Relaxed point defects in Ta2Mo2O11 (R-3m)

Each is one defect in a periodic cell, named by the atoms that it adds and removes. Nearby atoms may have rearranged, and its site needn't be the most stable one. Unless it was free, the lattice is the bulk crystal's, which may come from another functional.

One O vacancy (Mo8O43Ta8), relaxed in r2SCAN+rVV10:
59
Lattice="-5.6391 -3.2557 8.307 0 6.5114 8.307 -5.6391 3.2557 -8.307" pbc="T T T"
Ta -5.647 3.251 -5.14
O -4.247 4.061 -4.118
O -9.937 0.77 -1.853
O -7.023 0.782 -1.874
O -1.387 0.778 -1.92
O -8.471 3.284 -1.885
O -5.657 8.167 -1.934
O -4.296 0.814 -1.845
O -2.83 3.307 -1.839
O -7.082 5.633 -1.845
O -4.189 5.657 -1.836
Mo -8.478 1.613 -1.26
Mo -2.811 1.617 -1.258
Mo -5.644 6.518 -1.26
O -8.464 1.627 0.437
O -2.761 1.583 0.438
O -5.65 6.587 0.436
Mo -5.654 3.246 1.506
O -5.637 1.491 1.74
O -7.163 4.142 1.743
O -4.143 4.119 1.793
Ta -5.644 0.013 3.156
Ta -8.449 4.874 3.156
Ta -2.813 4.888 3.157
O -5.611 -1.615 4.143
O -7.065 0.813 4.145
O -4.249 0.859 4.143
O -8.468 3.244 4.148
O -9.845 5.719 4.137
O -7.022 5.662 4.145
O -1.425 0.811 4.154
O -2.814 3.267 4.166
O -4.218 5.704 4.159
O -5.654 8.132 4.161
Ta -8.466 1.623 5.16
Ta -2.825 1.634 5.153
Ta -5.636 6.504 5.153
O -7.084 2.42 6.43
O -4.18 2.409 6.46
O -5.638 4.938 6.455
Mo -5.635 3.256 7.049
O -5.63 -0.02 7.871
O -8.474 4.906 7.869
O -2.835 4.877 7.869
O -5.658 3.247 8.747
Mo -5.641 -0.005 9.572
Mo -8.464 4.882 9.571
Mo -2.812 4.889 9.572
O -5.618 -1.674 10.198
O -7.098 0.828 10.168
O -4.204 0.849 10.182
O -8.468 3.2 10.158
O -2.818 3.224 10.195
O -9.899 5.734 10.201
O -7.007 5.699 10.182
O -4.258 5.715 10.195
O -1.352 5.73 10.168
O -7.029 2.457 12.412
Ta -5.628 3.262 13.427

One O vacancy (Mo8O43Ta8, charge +1, atomic moments summing to 0.9 μB), loosely relaxed in r2SCAN+rVV10:
59
Lattice="-5.6391 -3.2557 8.307 0 6.5114 8.307 -5.6391 3.2557 -8.307" pbc="T T T"
Ta -5.583 3.206 -5.087
O -6.994 4.107 -4.167
O -5.524 1.693 -3.949
O -2.909 3.214 -2.15
O -8.403 3.298 -1.864
O -7.047 5.68 -1.855
O -7.019 0.741 -1.801
O -9.916 0.801 -1.828
O -4.257 0.695 -1.662
Mo -2.751 1.636 -1.386
Mo -5.574 6.517 -1.293
Mo -8.456 1.642 -1.217
O -5.443 3.266 -0.434
O -2.373 2.04 0.414
O -5.535 6.512 0.41
O -8.427 1.665 0.474
Mo -5.563 3.276 1.26
O -11.201 1.504 1.846
O -5.527 1.591 1.808
O -7.097 4.076 1.801
O -4.126 4.09 1.938
O -7.002 8.837 2.014
Ta -5.581 0.007 3.147
Ta -8.225 5.004 3.176
Ta -2.8 4.945 3.261
O -9.816 0.9 4.048
O -9.807 5.687 4.022
O -5.537 -1.61 4.138
O -4.152 0.821 4.119
O -6.957 0.891 4.096
O -8.397 3.323 4.055
O -6.944 5.841 4.124
O -2.795 3.286 4.206
O -4.177 5.766 4.243
Ta -8.417 1.687 5.055
Ta -2.77 1.635 5.154
Ta -5.549 6.559 5.337
O -6.961 -2.46 6.364
O -9.774 2.438 6.356
O -5.699 4.839 6.366
O -11.18 4.934 6.387
O -7.102 2.291 6.486
O -4.169 2.38 6.456
Mo -5.646 3.178 7.045
O -8.428 4.876 7.899
O -2.676 5.003 7.88
O -5.476 0.125 8.048
O -5.618 3.286 8.733
Mo -6.421 -0.445 9.337
Mo -8.421 4.849 9.596
Mo -2.784 4.814 9.562
O -2.907 3.055 10.004
O -4.206 5.707 10.127
O -8.386 3.156 10.175
O -9.897 5.637 10.226
O -6.981 5.719 10.196
O -6.893 0.877 10.393
O -7.012 2.495 12.51
Ta -5.516 3.241 13.404

One O vacancy (Mo8O43Ta8, charge +2), loosely relaxed in HSE06:
59
Lattice="-5.6391 -3.2557 8.307 0 6.5114 8.307 -5.6391 3.2557 -8.307" pbc="T T T"
Ta -5.568 3.197 -5.054
O -6.979 4.104 -4.152
O -5.469 1.704 -3.912
O -2.875 3.148 -2.178
O -1.415 0.828 -1.993
O -9.923 0.799 -1.853
O -8.41 3.283 -1.883
O -7.036 5.689 -1.868
O -7.012 0.747 -1.838
O -4.236 0.701 -1.622
Mo -2.779 1.645 -1.385
Mo -8.457 1.634 -1.264
Mo -5.569 6.516 -1.346
O -5.363 3.232 -0.359
O -5.54 6.502 0.328
O -8.431 1.673 0.401
O -2.431 1.987 0.386
Mo -5.551 3.261 1.305
O -7.091 4.084 1.789
O -5.54 1.596 1.858
O -4.256 8.889 1.948
O -4.158 4.087 2.01
O -7.005 8.825 2.077
Ta -8.184 5.039 3.117
Ta -5.59 0 3.173
Ta -2.791 4.948 3.285
O -9.792 0.914 4.032
O -8.384 3.36 4.031
O -9.774 5.694 4.003
O -4.149 0.817 4.12
O -6.963 0.893 4.123
O -6.909 5.88 4.065
O -5.553 -1.609 4.173
O -2.781 3.283 4.211
O -4.135 5.791 4.294
Ta -8.411 1.762 5.003
Ta -2.771 1.631 5.145
Ta -5.558 6.547 5.319
O -9.786 2.398 6.326
O -5.709 4.834 6.32
O -4.188 2.381 6.425
O -11.208 4.94 6.363
O -7.111 2.292 6.461
Mo -5.654 3.178 6.995
O -8.424 4.871 7.976
O -2.66 5.087 7.96
O -5.542 0.091 8.09
O -5.608 3.289 8.657
Mo -6.479 -0.489 9.342
Mo -8.423 4.846 9.649
Mo -2.782 4.849 9.609
O -2.899 3.08 9.997
O -5.61 -1.753 10.15
O -8.399 3.158 10.213
O -6.989 5.708 10.244
O -4.202 5.713 10.173
O -6.932 0.829 10.369
O -6.979 2.485 12.489
Ta -5.467 3.214 13.365

One O vacancy (Mo8O43Ta8, charge +1, atomic moments summing to 0.9 μB), loosely relaxed in HSE06:
59
Lattice="-5.6391 -3.2557 8.307 0 6.5114 8.307 -5.6391 3.2557 -8.307" pbc="T T T"
Ta -5.583 3.205 -5.08
O -7.001 4.102 -4.175
O -5.52 1.695 -3.956
O -2.911 3.259 -2.128
O -9.886 0.795 -1.878
O -8.404 3.287 -1.9
O -7.04 5.682 -1.893
O -7.004 0.755 -1.818
O -4.219 0.711 -1.703
Mo -2.7 1.665 -1.43
Mo -8.446 1.641 -1.265
Mo -5.58 6.512 -1.334
O -5.482 3.276 -0.369
O -5.55 6.51 0.345
O -8.437 1.673 0.405
O -2.35 2.033 0.382
Mo -5.577 3.271 1.302
O -5.536 1.595 1.84
O -7.091 4.081 1.847
O -11.224 1.502 1.853
O -4.152 4.091 1.958
O -7.004 8.836 2.029
Ta -5.589 0.004 3.158
Ta -8.21 5.016 3.206
Ta -2.805 4.939 3.257
O -9.818 0.903 4.048
O -9.81 5.684 4.028
O -5.562 -1.613 4.144
O -4.166 0.816 4.125
O -6.97 0.883 4.098
O -8.403 3.328 4.064
O -2.804 3.281 4.195
O -6.94 5.845 4.15
O -4.173 5.766 4.232
Ta -8.42 1.696 5.048
Ta -2.774 1.632 5.136
Ta -5.514 6.573 5.353
O -9.783 2.438 6.34
O -5.675 4.841 6.349
O -7.087 2.322 6.445
O -4.17 2.382 6.429
O -11.186 4.918 6.359
Mo -5.633 3.186 7.005
O -2.686 4.977 7.945
O -8.431 4.88 7.956
O -5.495 0.113 8.082
O -5.608 3.282 8.673
Mo -6.439 -0.466 9.341
Mo -2.786 4.819 9.607
Mo -8.421 4.851 9.63
O -2.889 3.074 10.057
O -8.39 3.167 10.196
O -6.988 5.712 10.219
O -4.201 5.705 10.162
O -9.886 5.633 10.254
O -6.925 0.851 10.377
O -7.015 2.487 12.499
Ta -5.52 3.232 13.392
O -6.941 4.004 14.687

One O vacancy (Mo8O43Ta8), loosely relaxed in HSE06:
59
Lattice="-5.6391 -3.2557 8.307 0 6.5114 8.307 -5.6391 3.2557 -8.307" pbc="T T T"
Ta -5.645 3.269 -5.158
O -7.034 3.882 -4.016
O -7.067 0.824 -2.069
O -4.293 0.805 -1.911
O -2.851 3.289 -1.944
O -7.089 5.671 -1.866
O -4.207 5.674 -1.949
O -5.64 8.175 -1.899
O -9.966 0.838 -1.788
Mo -8.46 1.638 -1.308
Mo -2.838 1.624 -1.338
Mo -5.626 6.504 -1.313
O -5.591 3.252 -0.368
O -2.849 1.607 0.339
O -8.316 1.572 0.357
O -5.567 6.495 0.365
Mo -5.6 3.26 1.307
O -5.609 1.594 1.893
O -7.075 4.072 1.857
O -4.116 4.068 1.902
O -0.246 1.673 2.062
Ta -8.47 4.878 3.136
Ta -5.609 -0.007 3.161
Ta -2.779 4.871 3.189
O -2.607 3.147 4.029
O -5.515 8.062 4.037
O -9.851 0.808 4.104
O -7.02 0.815 4.141
O -4.199 0.802 4.139
O -8.462 3.245 4.102
O -6.955 5.641 4.055
O -5.612 -1.626 4.159
O -4.127 5.55 4.278
O -9.716 5.793 4.26
Ta -8.442 1.622 5.103
Ta -2.79 1.611 5.142
Ta -5.637 6.51 5.088
O -4.203 2.499 6.303
O -1.421 7.275 6.337
O -7.1 2.453 6.371
O -5.694 4.962 6.437
O -2.911 0.076 6.504
Mo -5.651 3.285 6.971
O -8.411 4.85 7.947
O -2.803 4.887 7.909
O -6.234 0.328 8.249
O -5.617 3.268 8.647
Mo -8.456 4.865 9.621
Mo -2.815 4.873 9.585
Mo -5.888 0.134 9.866
O -9.889 5.764 10.133
O -8.414 3.174 10.233
O -2.8 3.198 10.154
O -7.022 5.698 10.22
O -4.262 5.706 10.182
O -1.371 5.697 10.186
O -4.391 0.982 10.357
O -6.883 2.361 12.35
Ta -5.592 3.257 13.453

W in place of one Ta atom (Mo8O44Ta7W, charge -1), loosely relaxed in r2SCAN+rVV10:
60
Lattice="-5.6391 -3.2557 8.307 0 6.5114 8.307 -5.6391 3.2557 -8.307" pbc="T T T"
W -5.594 3.279 -5.143
O -5.632 1.656 -4.161
O -7.021 4.055 -4.159
O -4.265 4.045 -4.13
O -9.931 0.776 -1.884
O -7.018 0.807 -1.896
O -4.264 0.799 -1.883
O -1.372 0.78 -1.894
O -8.45 3.282 -1.899
O -2.827 3.305 -1.886
O -7.079 5.672 -1.884
O -4.188 5.659 -1.882
O -5.647 8.181 -1.901
Mo -8.475 1.616 -1.268
Mo -2.812 1.623 -1.273
Mo -5.637 6.514 -1.274
O -5.64 3.255 -0.471
O -8.451 1.631 0.443
O -2.814 1.602 0.429
O -5.659 6.525 0.428
Mo -5.642 3.255 1.23
O -5.633 1.58 1.843
O -7.088 4.101 1.843
O -4.191 4.093 1.818
Ta -5.644 -0.004 3.131
Ta -8.461 4.879 3.133
Ta -2.814 4.885 3.124
O -7.067 0.808 4.127
O -4.234 0.811 4.12
O -8.475 3.241 4.128
O -2.827 3.248 4.128
O -7.054 5.695 4.123
O -4.239 5.686 4.134
Ta -2.804 1.615 5.11
Ta -5.639 6.527 5.112
Ta -8.431 1.64 5.165
O -7.094 2.415 6.422
O -4.174 2.44 6.408
O -5.613 4.931 6.411
Mo -5.621 3.264 7.029
O -5.732 -0.097 7.849
O -8.587 4.848 7.846
O -2.756 4.919 7.88
O -5.589 3.279 8.732
Mo -5.626 -0.02 9.553
Mo -8.475 4.908 9.551
Mo -2.773 4.913 9.581
O -4.169 0.857 10.135
O -6.991 5.734 10.139
O -7.085 0.799 10.196
O -8.498 3.241 10.209
O -2.794 3.234 10.17
O -9.93 5.702 10.246
O -4.243 5.734 10.16
O -1.324 5.754 10.217
O -5.666 -1.668 10.267
O -4.23 2.44 12.431
O -5.641 4.883 12.43
O -7.049 2.441 12.453
Ta -5.642 3.252 13.426

W in place of one Ta atom (Mo8O44Ta7W, atomic moments summing to 0.9 μB), loosely relaxed in r2SCAN+rVV10:
60
Lattice="-5.6391 -3.2557 8.307 0 6.5114 8.307 -5.6391 3.2557 -8.307" pbc="T T T"
W -5.601 3.275 -5.102
O -5.638 1.656 -4.138
O -7.016 4.049 -4.133
O -4.263 4.04 -4.128
O -9.928 0.775 -1.875
O -7.02 0.789 -1.873
O -4.272 0.785 -1.865
O -1.373 0.775 -1.886
O -8.465 3.285 -1.874
O -2.833 3.297 -1.881
O -4.193 5.65 -1.878
O -7.09 5.664 -1.867
O -5.647 8.174 -1.893
Mo -8.477 1.613 -1.258
Mo -2.814 1.617 -1.268
Mo -5.64 6.508 -1.269
O -5.637 3.251 -0.447
O -8.473 1.616 0.447
O -2.802 1.607 0.432
O -5.647 6.524 0.431
Mo -5.637 3.251 1.252
O -4.184 4.092 1.845
O -5.628 1.574 1.86
O -7.087 4.096 1.86
O -6.963 8.999 1.95
O -0.02 1.567 1.962
O -4.291 8.966 1.954
Ta -5.638 -0.007 3.145
Ta -8.456 4.879 3.147
Ta -2.825 4.878 3.155
O -7.062 0.805 4.144
O -4.227 0.805 4.144
O -8.473 3.235 4.14
O -2.828 3.244 4.149
O -7.049 5.688 4.149
O -1.412 5.691 4.149
O -4.238 5.688 4.153
Ta -2.811 1.614 5.14
Ta -5.642 6.521 5.143
Ta -8.417 1.645 5.183
O -7.092 2.413 6.444
O -4.177 2.425 6.432
O -5.625 4.93 6.436
Mo -5.619 3.262 7.047
O -5.69 -0.075 7.886
O -8.551 4.874 7.884
O -2.739 4.923 7.905
O -5.595 3.276 8.744
Mo -5.635 -0.029 9.588
Mo -8.481 4.899 9.585
Mo -2.769 4.906 9.604
O -7.082 0.814 10.196
O -4.178 0.838 10.156
O -8.478 3.225 10.2
O -2.792 3.22 10.178
O -6.999 5.724 10.156
O -4.243 5.728 10.174
O -4.227 2.436 12.442
O -5.64 4.878 12.441
Ta -5.64 3.248 13.435

W in place of one Ta atom (Mo22O121Ta21W, charge +1), relaxed in r2SCAN+rVV10:
165
Lattice="-11.2782 -3.2557 8.307 -2.8195 -11.395 -8.307 11.2782 -9.7672 0" pbc="T T T"
Mo 2.824 -17.901 -7.029
Mo -0.041 -12.996 -6.996
O 1.369 -17.058 -6.423
O 4.281 -17.068 -6.432
O 7.016 -17.09 -6.421
O -0.013 -14.675 -6.412
O 1.428 -12.178 -6.419
O -4.144 -12.16 -6.338
O -1.494 -12.158 -6.339
O -2.821 -9.862 -6.333
Ta 2.816 -21.168 -5.142
Ta 0.007 -16.283 -5.138
Ta 5.645 -16.271 -5.138
Ta 2.828 -11.393 -5.141
W -2.819 -11.397 -5.045
O 4.259 -20.359 -4.161
O 5.664 -17.926 -4.16
O -4.226 -15.433 -4.158
O -1.413 -15.436 -4.156
O 1.383 -10.594 -4.158
O -0.022 -8.159 -4.162
O 1.429 -20.333 -4.134
O -0.013 -17.894 -4.122
O 1.41 -15.463 -4.139
O 4.231 -15.484 -4.132
O 7.05 -15.466 -4.139
O -8.461 -13.02 -4.14
O -2.817 -12.97 -4.123
O 2.823 -13.025 -4.148
O -4.181 -10.61 -4.123
O -1.456 -10.608 -4.125
O 4.211 -10.573 -4.126
O -1.41 -5.7 -4.142
Ta -0.003 -19.543 -3.148
Ta -2.821 -14.703 -3.119
Ta 2.822 -14.644 -3.148
Ta 8.462 -14.643 -3.145
Ta -5.681 -9.743 -3.119
Ta 0.043 -9.741 -3.12
O 0.002 -21.115 -1.859
O 4.269 -18.744 -1.864
O -8.461 -16.232 -1.858
O -2.819 -16.237 -1.865
O -9.825 -13.862 -1.851
O -7.091 -13.861 -1.855
O -4.18 -13.854 -1.866
O -1.46 -13.853 -1.866
O 1.45 -13.862 -1.856
O 4.184 -13.864 -1.855
O 7.096 -13.859 -1.853
O -5.627 -11.348 -1.872
O -0.014 -11.349 -1.872
O 5.643 -11.347 -1.856
O -4.266 -8.989 -1.868
O -1.372 -8.989 -1.868
O 1.37 -8.979 -1.863
O -2.818 -6.466 -1.858
O -1.45 -4.094 -1.854
O -4.266 -18.761 -1.836
O -1.37 -18.763 -1.84
O 1.358 -18.738 -1.842
O 2.807 -16.231 -1.849
O 4.28 -8.971 -1.841
O 2.83 -6.465 -1.849
Mo -11.281 -13.027 -1.251
Mo -5.638 -13.024 -1.257
Mo -0.003 -13.023 -1.257
Mo 5.639 -13.024 -1.25
Mo -2.819 -8.141 -1.256
Mo 0.003 -3.252 -1.251
Mo -2.819 -17.926 -1.24
Mo 2.804 -17.9 -1.244
Mo 2.834 -8.132 -1.243
O -2.818 -21.23 -0.387
O -5.634 -16.281 -0.426
O -0.011 -16.28 -0.429
O -11.335 -16.244 -0.387
O -8.459 -11.387 -0.425
O -2.822 -11.392 -0.425
O 2.814 -11.387 -0.427
O 8.519 -11.361 -0.389
O -5.642 -6.517 -0.426
O 0.003 -6.51 -0.423
O 5.644 -6.511 -0.42
O -8.454 -17.908 0.448
O -11.294 -13.033 0.449
O -5.64 -13.025 0.442
O -0.004 -13.022 0.441
O 5.639 -13.023 0.447
O -2.82 -8.14 0.442
O 0.004 -3.236 0.449
O -2.82 -17.922 0.455
O 2.804 -17.899 0.452
O 8.477 -8.15 0.451
O 2.834 -8.132 0.454
Mo -2.819 -21.212 1.311
Mo -5.643 -16.28 1.273
Mo -0.007 -16.279 1.27
Mo -8.463 -11.393 1.274
Mo -2.823 -11.391 1.273
Mo 2.822 -11.39 1.271
Mo -5.638 -6.507 1.273
Mo 0 -6.503 1.276
Mo -2.776 -1.602 1.309
O -1.378 -20.346 1.888
O -5.632 -17.96 1.88
O -0.012 -17.96 1.879
O -7.102 -15.444 1.875
O -4.195 -15.441 1.875
O -1.459 -15.442 1.869
O 1.446 -15.441 1.871
O -8.464 -13.071 1.88
O -2.824 -13.069 1.879
O 2.817 -13.066 1.874
O -9.919 -10.557 1.873
O -7.014 -10.552 1.882
O -4.276 -10.553 1.877
O -1.368 -10.552 1.877
O 4.285 -10.553 1.874
O 1.373 -10.55 1.876
O 7.032 -10.549 1.885
O -5.643 -8.179 1.885
O 0.002 -8.178 1.885
O 5.644 -8.181 1.885
O -7.095 -5.672 1.869
O -4.184 -5.66 1.878
O -1.453 -5.663 1.879
O 1.457 -5.665 1.879
O -2.806 -3.28 1.893
Ta -2.82 -14.647 3.165
Ta 2.816 -14.649 3.161
Ta -11.277 -9.758 3.168
Ta -5.642 -9.767 3.169
Ta -0.005 -9.766 3.165
Ta -2.829 -4.889 3.169
O -2.82 -16.28 4.157
O -4.237 -13.84 4.158
O -1.413 -13.836 4.159
O 1.408 -13.836 4.153
O -5.639 -11.394 4.169
O 0 -11.391 4.161
O -9.871 -8.972 4.178
O -7.05 -8.953 4.169
O 1.417 -8.953 4.158
O -4.228 -8.948 4.162
O -1.405 -8.947 4.17
O -8.466 -6.515 4.154
O -2.802 -6.498 4.184
O -7.051 -4.07 4.159
O -4.231 -4.068 4.166
Ta -5.631 -13.022 5.162
Ta 0 -13.023 5.152
Ta -8.457 -8.13 5.16
Ta -2.824 -8.146 5.163
Ta -5.646 -3.259 5.16
O 0.004 -14.605 6.435
O -1.364 -12.236 6.446
O 1.37 -12.234 6.439
O -2.814 -9.723 6.45
O -4.268 -12.237 6.453
O -9.823 -7.351 6.455
O -4.182 -7.351 6.455
O -7.094 -7.348 6.452
Mo -2.812 -11.401 7.058
Mo -5.637 -6.513 7.058

W in place of one Ta atom (Mo8O44Ta7W, charge +1), loosely relaxed in HSE06:
60
Lattice="-5.6391 -3.2557 8.307 0 6.5114 8.307 -5.6391 3.2557 -8.307" pbc="T T T"
O -6.97 2.488 -6.335
O -4.306 2.491 -6.338
O -5.636 4.794 -6.334
W -5.639 3.255 -5.072
O -5.635 1.682 -4.154
O -4.273 4.043 -4.154
O -6.998 4.04 -4.149
O -9.9 0.796 -1.921
O -7.01 0.797 -1.92
O -4.269 0.8 -1.918
O -1.378 0.791 -1.92
O -8.457 3.3 -1.916
O -2.832 3.298 -1.918
O -7.082 5.671 -1.918
O -4.199 5.665 -1.919
O -5.643 8.178 -1.92
Mo -8.462 1.627 -1.326
Mo -2.814 1.626 -1.325
Mo -5.638 6.517 -1.325
O -5.639 3.256 -0.377
O -8.476 1.617 0.351
O -2.8 1.618 0.352
O -5.638 6.532 0.352
Mo -5.639 3.256 1.299
O -5.633 1.584 1.886
O -7.084 4.096 1.887
O -4.19 4.092 1.887
Ta -5.639 0.002 3.157
Ta -8.456 4.882 3.157
Ta -2.821 4.883 3.157
O -7.057 0.817 4.147
O -4.216 0.816 4.143
O -8.461 3.246 4.146
O -2.81 3.243 4.14
O -7.04 5.706 4.145
O -4.235 5.706 4.145
Ta -8.429 1.645 5.156
Ta -2.849 1.646 5.157
Ta -5.638 6.477 5.158
O -7.087 2.42 6.42
O -4.194 2.416 6.415
O -5.646 4.928 6.419
Mo -5.639 3.256 7.01
O -5.638 -0.057 7.969
O -8.507 4.911 7.968
O -2.77 4.911 7.968
O -5.637 3.256 8.678
Mo -5.639 -0.042 9.644
Mo -8.496 4.905 9.643
Mo -2.782 4.905 9.643
O -7.073 0.824 10.202
O -4.2 0.815 10.204
O -8.465 3.231 10.204
O -2.802 3.231 10.204
O -7.033 5.722 10.204
O -4.243 5.723 10.203
O -7.052 2.44 12.441
O -4.225 2.44 12.44
O -5.638 4.888 12.44
Ta -5.638 3.256 13.417

W in place of one Ta atom (Mo8O44Ta7W, atomic moments summing to 0.9 μB), loosely relaxed in HSE06:
60
Lattice="-5.6391 -3.2557 8.307 0 6.5114 8.307 -5.6391 3.2557 -8.307" pbc="T T T"
O -6.97 2.491 -6.334
W -5.587 3.287 -5.113
O -4.257 4.058 -4.161
O -5.625 1.655 -4.135
O -7.023 4.058 -4.132
O -9.919 0.776 -1.901
O -7.03 0.794 -1.896
O -4.267 0.776 -1.884
O -1.382 0.771 -1.9
O -8.478 3.279 -1.899
O -2.839 3.275 -1.944
O -4.214 5.633 -1.908
O -7.099 5.674 -1.882
O -5.639 8.155 -1.939
Mo -8.477 1.615 -1.302
Mo -2.821 1.613 -1.316
Mo -5.647 6.504 -1.316
O -5.647 3.267 -0.382
O -8.479 1.614 0.38
O -2.817 1.629 0.361
O -5.65 6.538 0.361
Mo -5.636 3.254 1.295
O -5.62 1.581 1.874
O -7.078 4.084 1.903
O -4.192 4.092 1.871
O -0.036 1.595 1.963
Ta -5.641 0.002 3.152
Ta -8.461 4.886 3.155
Ta -2.826 4.879 3.17
O -5.657 -1.617 4.148
O -7.061 0.834 4.13
O -4.231 0.81 4.141
O -2.821 3.249 4.147
O -7.058 5.707 4.144
O -4.242 5.687 4.15
O -1.417 5.701 4.149
O -8.48 3.258 4.163
Ta -2.8 1.607 5.118
Ta -5.646 6.539 5.116
Ta -8.405 1.66 5.184
O -7.089 2.411 6.428
O -4.193 2.433 6.397
O -5.638 4.92 6.4
Mo -5.615 3.269 7
O -5.687 -0.056 7.942
O -8.526 4.859 7.941
O -2.736 4.937 7.971
O -5.585 3.284 8.675
Mo -5.64 -0.012 9.621
Mo -8.474 4.892 9.62
Mo -2.768 4.909 9.647
O -7.077 0.832 10.213
O -4.183 0.833 10.184
O -8.469 3.232 10.224
O -2.785 3.229 10.193
O -7.009 5.725 10.183
O -4.235 5.717 10.211
O -9.92 5.698 10.259
O -4.234 2.459 12.426
Ta -5.642 3.257 13.425

W in place of one Ta atom (Mo8O44Ta7W, charge -1), loosely relaxed in HSE06:
60
Lattice="-5.6391 -3.2557 8.307 0 6.5114 8.307 -5.6391 3.2557 -8.307" pbc="T T T"
W -5.578 3.289 -5.152
O -5.634 1.637 -4.167
O -7.036 4.065 -4.165
O -4.263 4.047 -4.131
O -9.93 0.777 -1.901
O -7.036 0.809 -1.922
O -4.261 0.799 -1.902
O -1.387 0.784 -1.916
O -8.46 3.27 -1.92
O -2.834 3.298 -1.909
O -7.078 5.677 -1.902
O -4.201 5.66 -1.909
O -5.652 8.172 -1.917
Mo -8.478 1.616 -1.308
Mo -2.82 1.624 -1.313
Mo -5.642 6.511 -1.313
O -5.642 3.254 -0.406
O -8.455 1.629 0.379
O -2.832 1.602 0.365
O -5.667 6.512 0.365
Mo -5.639 3.255 1.273
O -4.195 4.089 1.838
O -5.628 1.59 1.875
O -7.076 4.098 1.875
Ta -5.642 -0.005 3.145
Ta -8.463 4.881 3.145
Ta -2.812 4.886 3.134
O -7.071 0.807 4.129
O -4.242 0.809 4.128
O -8.479 3.239 4.128
O -2.829 3.251 4.128
O -7.06 5.687 4.13
O -4.239 5.685 4.131
O -1.409 5.698 4.154
Ta -2.79 1.61 5.084
Ta -5.638 6.543 5.084
Ta -8.427 1.644 5.157
O -7.089 2.42 6.395
O -4.189 2.446 6.383
O -5.618 4.921 6.389
Mo -5.618 3.268 6.984
O -5.743 -0.093 7.908
O -8.587 4.834 7.907
O -2.749 4.921 7.945
O -5.59 3.28 8.665
Mo -5.622 -0.01 9.588
Mo -8.461 4.903 9.588
Mo -2.765 4.915 9.623
O -7.074 0.798 10.232
O -4.163 0.858 10.153
O -8.489 3.244 10.238
O -2.784 3.246 10.2
O -6.982 5.735 10.157
O -4.224 5.732 10.196
O -1.32 5.754 10.222
O -5.669 -1.641 10.283
O -9.9 5.68 10.274
O -4.232 2.439 12.435
O -5.643 4.882 12.436
Ta -5.644 3.251 13.421

Tc in place of one Mo atom (Mo7O44Ta8Tc, charge -1, atomic moments summing to 1.8 μB), loosely relaxed in r2SCAN+rVV10:
60
Lattice="-5.6391 -3.2557 8.307 0 6.5114 8.307 -5.6391 3.2557 -8.307" pbc="T T T"
Ta -5.637 3.257 -5.13
O -5.637 1.629 -4.139
O -7.047 4.069 -4.139
O -4.238 4.065 -4.124
O -9.911 0.788 -1.909
O -7.009 0.784 -1.851
O -4.268 0.778 -1.85
O -1.369 0.782 -1.903
O -8.465 3.303 -1.852
O -7.099 5.68 -1.852
O -5.643 8.186 -1.909
O -2.822 3.299 -1.837
O -4.192 5.669 -1.835
Mo -8.475 1.617 -1.268
Mo -2.801 1.611 -1.263
Mo -5.644 6.533 -1.264
O -5.674 3.24 -0.533
O -8.505 1.6 0.436
O -2.768 1.585 0.441
O -5.652 6.578 0.44
Tc -5.633 3.26 1.161
O -4.176 4.102 1.877
O -5.629 1.617 1.962
O -7.056 4.083 1.961
Ta -5.639 0.07 3.125
Ta -8.398 4.849 3.125
Ta -2.876 4.851 3.114
O -1.425 5.689 4.108
O -7.065 0.798 4.187
O -4.224 0.798 4.191
O -2.825 3.247 4.16
O -8.483 3.251 4.189
O -7.06 5.711 4.191
O -4.239 5.697 4.16
Ta -8.458 1.628 5.166
Ta -2.82 1.629 5.159
Ta -5.638 6.51 5.158
O -7.09 2.416 6.47
O -4.188 2.413 6.462
O -5.643 4.93 6.458
Mo -5.636 3.256 7.064
O -5.627 -0.015 7.865
O -8.466 4.901 7.864
O -2.829 4.879 7.87
O -5.632 3.259 8.765
Mo -5.628 -0.005 9.568
Mo -8.458 4.896 9.567
Mo -2.812 4.888 9.573
O -5.626 -1.675 10.198
O -7.074 0.843 10.16
O -4.172 0.833 10.152
O -8.448 3.22 10.159
O -2.815 3.215 10.178
O -9.905 5.735 10.195
O -7.004 5.738 10.151
O -4.262 5.721 10.18
O -1.359 5.727 10.187
O -4.225 2.427 12.42
O -5.653 4.896 12.422
Ta -5.639 3.256 13.353

Tc in place of one Mo atom (Mo7O44Ta8Tc, charge -3), loosely relaxed in r2SCAN+rVV10:
60
Lattice="-5.6391 -3.2557 8.307 0 6.5114 8.307 -5.6391 3.2557 -8.307" pbc="T T T"
Ta -5.636 3.257 -5.133
O -5.633 1.633 -4.133
O -7.042 4.072 -4.133
O -4.236 4.064 -4.128
O -5.646 8.162 -1.95
O -9.937 0.773 -1.886
O -7.035 0.777 -1.87
O -1.389 0.787 -1.942
O -8.482 3.278 -1.878
O -4.283 0.77 -1.822
O -2.816 3.288 -1.848
O -7.114 5.669 -1.823
O -4.198 5.674 -1.844
Mo -8.494 1.604 -1.26
Mo -2.805 1.606 -1.263
Mo -5.65 6.529 -1.265
O -5.712 3.217 -0.605
O -2.739 1.582 0.446
O -5.64 6.6 0.445
O -8.513 1.593 0.452
Tc -5.609 3.277 1.09
O -4.164 4.104 1.879
O -5.641 1.647 1.966
O -7.033 4.056 1.977
Ta -5.63 0.108 3.071
Ta -8.365 4.84 3.075
Ta -2.883 4.845 3.099
O -5.634 -1.604 4.096
O -7.067 0.808 4.173
O -4.22 0.817 4.169
O -8.479 3.246 4.179
O -2.816 3.25 4.167
O -7.043 5.707 4.17
O -4.231 5.701 4.167
Ta -8.451 1.632 5.148
Ta -2.827 1.627 5.158
Ta -5.642 6.504 5.158
O -5.637 4.915 6.449
O -7.104 2.409 6.484
O -4.195 2.424 6.454
Mo -5.647 3.248 7.077
O -5.659 -0.023 7.833
O -8.494 4.879 7.832
O -2.849 4.867 7.833
O -5.621 3.265 8.785
Mo -5.622 -0.004 9.543
Mo -8.457 4.905 9.542
Mo -2.799 4.896 9.544
O -4.159 0.84 10.112
O -6.994 5.749 10.107
O -5.638 -1.662 10.211
O -7.068 0.826 10.157
O -8.46 3.242 10.166
O -2.813 3.227 10.167
O -9.905 5.724 10.198
O -4.254 5.716 10.166
O -1.348 5.736 10.174
O -7.044 2.443 12.386
O -4.205 2.441 12.405
Ta -5.622 3.267 13.306
